Relaxed structures: In0.3125Al0.5Ga0.1875As/In0.6875Al0.25Ga0.0625As0.9375P0.0625 on InP(001)

Each layer is strained to the substrate's lattice, and an alloy is one quasirandom cell.

A superlattice of the two layers (Al15As46Ga7In26P2), relaxed in r2SCAN:
96
Lattice="8.3226 0 0 0 8.3226 0 0 0 35.0493" pbc="T T T"
In 4.17 0.022 0.701
Al 4.17 4.131 0.653
Ga 8.313 4.174 0.696
In 8.313 8.3 0.741
As 2.107 4.276 2.032
As 6.217 4.062 2.058
As 6.231 0.107 2.282
As 2.093 8.209 2.259
In 2.103 2.143 3.58
Ga 6.225 2.144 3.625
Al 2.111 6.182 3.61
In 6.211 6.184 3.609
As 8.239 2.191 5.021
As 0.099 6.126 5.01
As 4.246 2.094 5.112
As 4.064 6.23 5.122
Al 4.162 0.003 6.475
Al 0.003 4.162 6.452
Al 4.16 4.159 6.459
In 0.005 8.318 6.454
As 2.081 4.147 7.8
As 6.243 4.182 7.794
As 2.176 0.005 7.943
As 6.153 8.313 7.934
Al 2.097 2.128 9.21
Ga 6.229 2.138 9.211
Al 2.099 6.186 9.218
Al 6.228 6.195 9.223
As 0.014 2.18 10.542
As 8.316 6.137 10.544
As 4.149 2.195 10.571
As 4.172 6.121 10.575
In 0.003 0.001 11.999
In 4.158 0.001 12.007
Ga 0.001 4.154 12.028
Al 4.161 4.154 12.042
As 6.233 4.066 13.406
As 2.092 4.242 13.415
As 6.247 0.095 13.544
As 2.075 8.229 13.558
Ga 6.231 2.105 14.927
Al 2.089 6.211 14.921
In 6.237 6.211 14.93
In 2.093 2.106 14.963
As 0.106 6.197 16.346
As 4.277 2.009 16.428
As 8.206 2.116 16.368
As 4.06 6.308 16.387
Ga 4.178 8.3 17.841
In 4.174 4.177 17.898
In 8.305 8.309 17.868
In 8.298 4.165 17.973
As 2.189 0.031 19.288
As 6.133 8.203 19.349
As 2.108 4.128 19.462
As 6.2 4.266 19.523
In 6.167 2.023 20.881
In 2.124 6.292 20.901
Al 6.195 6.284 20.892
In 2.172 2.024 20.98
As 8.207 6.267 22.288
As 8.295 2.073 22.379
As 4.278 6.352 22.418
P 4.209 1.974 22.505
Al 4.219 0.031 23.863
In 4.217 4.141 23.864
In 8.243 4.191 23.901
In 8.254 8.308 23.907
As 2.188 8.322 25.221
As 6.122 0.008 25.439
As 2.089 4.166 25.352
As 6.205 4.162 25.572
In 2.131 6.292 26.843
Al 6.2 6.292 26.847
In 2.123 2.033 26.854
Al 6.206 2.039 26.859
As 8.217 2.044 28.242
As 8.224 6.286 28.215
As 4.277 1.97 28.377
As 4.27 6.36 28.354
In 8.257 4.174 29.748
In 4.219 4.178 29.789
Ga 4.224 8.311 29.855
In 8.271 8.316 29.853
As 2.184 0.001 31.239
As 2.068 4.163 31.229
As 6.249 4.246 31.406
As 6.148 8.243 31.412
In 2.139 2.101 32.804
In 2.098 6.225 32.809
Al 6.225 6.223 32.827
In 6.193 2.099 32.893
As 4.269 6.147 34.292
As 8.22 6.164 34.269
As 0.037 2.155 34.355
P 4.13 2.174 34.374
